Relaxed surfaces of Nb12SnGe3 (P-1)

Miller indices refer to the conventional cell with roughly a = 10.4 Å, b = 10.4 Å, c = 5.3 Å, alpha = 90.0°, beta = 90.0°, gamma = 90.0°. A slab's termination, or an adsorbate's site, needn't be the most stable one. Unless it was free, the lattice is the bulk crystal's, which may come from another functional.

A (1-10) slab (12 Ge, 48 Nb and 4 Sn atoms), relaxed in r2SCAN:
64
Lattice="5.3373 0 0 -0.0685 14.671 0 0 0 28.0623" pbc="T T F"
Sn 2.218 1.815 7.268
Ge 2.912 9.151 7.745
Nb 1.414 6.992 7.785
Nb 3.774 14.272 7.837
Nb 4.928 2.179 7.894
Nb 0.218 9.508 7.935
Nb 2.663 4.508 8.184
Ge -0.02 4.805 8.206
Nb 2.536 11.748 8.283
Ge 5.223 12.118 8.298
Nb 4.138 7.117 9.039
Nb 1.05 14.444 9.03
Nb 1.127 2.807 10.07
Nb 4.101 10.139 10.139
Nb 3.666 1.21 10.203
Nb 1.543 8.596 10.25
Nb 1.345 5.876 10.39
Nb 4.019 4.264 10.476
Nb 3.79 13.179 10.495
Nb 1.204 11.657 10.611
Nb 1.108 0.029 11.735
Nb 4.175 7.426 11.745
Ge 5.047 2.292 12.231
Ge 0.18 9.684 12.307
Sn 2.774 5.249 12.741
Nb 2.832 10.076 12.697
Nb 2.395 2.482 12.786
Ge 2.401 12.68 12.772
Nb 0.099 4.754 13.106
Nb 5.087 12.173 13.157
Nb 3.893 0.106 13.307
Nb 1.318 7.47 13.287
Nb 3.902 7.009 14.775
Nb 1.327 14.373 14.756
Nb 0.133 2.305 14.906
Nb 5.121 9.724 14.956
Ge 2.82 1.799 15.29
Sn 2.446 9.23 15.321
Nb 2.825 11.997 15.277
Nb 2.388 4.403 15.365
Ge 5.04 4.795 15.755
Ge 0.173 12.186 15.831
Nb 1.046 7.053 16.317
Nb 4.112 14.45 16.327
Nb 4.016 2.821 17.451
Nb 1.43 1.3 17.567
Nb 1.202 10.215 17.586
Nb 3.875 8.602 17.673
Nb 3.678 5.883 17.812
Nb 1.119 4.339 17.924
Nb 1.554 13.268 17.86
Nb 4.093 11.672 17.992
Nb 4.17 0.035 19.032
Nb 1.082 7.362 19.023
Ge -0.003 2.36 19.765
Nb 2.684 2.731 19.779
Ge 5.241 9.674 19.856
Nb 2.557 9.971 19.878
Nb 5.002 4.971 20.128
Nb 1.447 0.207 20.225
Nb 0.292 12.3 20.168
Ge 2.309 5.328 20.317
Nb 3.806 7.487 20.277
Sn 3.003 12.663 20.795

A (110) slab (12 Ge, 48 Nb and 4 Sn atoms), relaxed in r2SCAN:
64
Lattice="5.3373 0 0 -0.0484 14.713 0 0 0 28.191" pbc="T T F"
Ge 0.381 5.586 7.736
Ge 4.985 13.09 7.791
Nb 4.229 3.425 7.883
Nb 3.017 5.901 7.94
Sn 2.71 8.698 7.935
Nb 1.121 10.951 7.951
Nb 2.358 13.421 8.001
Nb 0.095 0.935 8.341
Nb 0.005 8.152 8.334
Ge 2.753 1.302 8.379
Nb 1.571 3.597 9.131
Nb 3.77 11.079 9.128
Nb 1.518 6.651 10.106
Nb 4.376 5.087 10.215
Nb 3.813 14.045 10.218
Nb 1.009 12.477 10.324
Nb 1.217 9.728 10.505
Nb 4.168 2.354 10.583
Nb 3.958 8.248 10.615
Nb 1.412 0.821 10.668
Nb 1.497 3.812 11.784
Nb 3.804 11.271 11.823
Sn 2.932 6.142 12.389
Ge 2.428 13.507 12.364
Nb 0.251 6.633 12.806
Ge 5.184 9.236 12.805
Ge 0.221 1.795 12.882
Nb 5.119 13.872 12.865
Nb 2.884 1.28 13.036
Nb 2.527 8.8 13.17
Nb 1.246 11.352 13.392
Nb 4.132 3.892 13.464
Nb 1.283 3.752 14.727
Nb 4.122 11.005 14.799
Nb 2.84 13.557 15.021
Nb 2.532 6.364 15.155
Ge 5.195 5.849 15.309
Nb 0.249 8.485 15.326
Nb 5.165 1.011 15.385
Ge 0.184 13.121 15.386
Sn 2.484 1.502 15.802
Ge 2.94 8.85 15.827
Nb 3.919 3.832 16.407
Nb 1.563 11.086 16.368
Nb 4.004 6.824 17.523
Nb 1.247 5.29 17.608
Nb 1.409 14.109 17.576
Nb 4.151 12.629 17.686
Nb 4.359 9.88 17.867
Nb 1.04 2.557 17.976
Nb 1.555 8.312 17.973
Nb 3.898 0.993 18.085
Nb 3.845 4.047 19.06
Nb 1.598 11.278 19.063
Ge 2.663 6.342 19.812
Nb -0.016 6.709 19.85
Nb 0.025 14.205 19.857
Nb 3.009 8.936 20.19
Nb 4.246 11.406 20.24
Nb 2.398 1.743 20.251
Nb 1.187 4.219 20.307
Sn 2.657 13.659 20.256
Ge 0.383 9.267 20.4
Ge 5.035 2.058 20.455

A (2-10) slab (18 Ge, 72 Nb and 6 Sn atoms), relaxed in r2SCAN with the first 44 atoms held:
96
Lattice="5.3373 0 0 -0.1269 23.1122 0 0 0 29.2027" pbc="T T F"
Ge 2.46 0.022 11.618
Nb 2.438 6.979 12.059
Nb 4.009 14.426 12.139
Nb 5.028 22.767 12.108
Nb 1.041 9.793 12.224
Ge 0.078 20.167 12.176
Nb 4.121 17.819 12.31
Nb 0.134 4.845 12.426
Ge 5.084 7.445 12.357
Nb 1.153 13.186 12.395
Nb 2.724 20.633 12.474
Ge 2.829 4.478 12.916
Nb 1.385 2.307 13.002
Nb 3.776 11.53 13.009
Nb 1.276 18.381 13.812
Nb 3.741 9.099 13.956
Sn 2.737 16.075 13.977
Nb 2.838 0.193 14.183
Nb 4.177 2.869 14.545
Nb 1.182 7.59 14.542
Nb 0.062 15.809 14.529
Ge 0.18 0.497 14.62
Ge 5.05 13.207 14.583
Nb 4.049 6.114 14.661
Nb 1.053 10.836 14.658
Nb 5.041 21.007 14.674
Nb 2.393 13.511 15.019
Nb 1.49 4.605 15.247
Sn 2.367 20.741 15.226
Nb 3.827 18.435 15.391
Nb 1.454 2.174 16.194
Nb 3.846 11.397 16.201
Ge 2.401 9.226 16.287
Nb 2.379 16.183 16.729
Nb 4.077 0.518 16.808
Ge 0.147 6.259 16.846
Nb 5.096 8.859 16.777
Nb 0.983 18.998 16.893
Nb 4.19 3.911 16.979
Ge 5.025 16.649 17.026
Nb 2.793 6.725 17.143
Nb 0.076 14.049 17.095
Nb 1.095 22.39 17.064
Ge 2.771 13.682 17.585
Ge 5.023 21.35 7.529
Nb 2.376 20.882 7.643
Nb 4.086 4.66 7.715
Nb 1.265 0.488 7.784
Nb 1.37 3.942 7.979
Ge 2.843 18.338 7.98
Nb 0.147 18.778 8.01
Nb 3.848 2.22 8.474
Nb 1.356 16.304 8.657
Sn 2.618 6.892 8.866
Nb 3.722 22.979 9.302
Nb 5.269 6.362 9.844
Nb 2.644 14.17 9.801
Ge -0.045 14.384 9.773
Nb 4.079 16.803 9.828
Nb 0.947 8.928 9.904
Nb 1.123 21.497 9.871
Nb 1.184 1.582 9.989
Sn 2.331 11.409 9.996
Nb 4.003 19.96 9.975
Ge 5.147 3.847 10.056
Nb 2.498 4.36 10.353
Nb 5.003 11.848 10.441
Nb 1.465 18.543 10.536
Nb 3.757 9.143 10.784
Nb 1.311 16.068 11.54
Nb 3.927 2.144 11.604
Nb 1.299 11.496 17.654
Nb 3.793 20.755 17.659
Nb 1.471 4.493 18.337
Nb 3.642 18.302 18.636
Nb 0.248 1.852 18.77
Nb 2.527 9.338 18.927
Sn 2.926 2.292 19.192
Nb 5.15 7.278 19.245
Nb 1.095 16.854 19.219
Ge 5.161 9.833 19.339
Nb 4.09 12.235 19.281
Nb 3.95 15.388 19.315
Nb 4.301 4.764 19.412
Nb 1.043 20.026 19.367
Ge 5.141 22.431 19.43
Nb 2.451 22.652 19.412
Nb 1.341 13.86 19.849
Sn 2.419 6.718 20.148
Nb 1.631 11.422 20.456
Nb 3.75 20.509 20.551
Nb 4.968 18.072 21.178
Ge 2.272 18.469 21.215
Nb 3.829 13.447 21.457
Ge 0.129 15.515 21.646
Nb 2.781 15.925 21.623
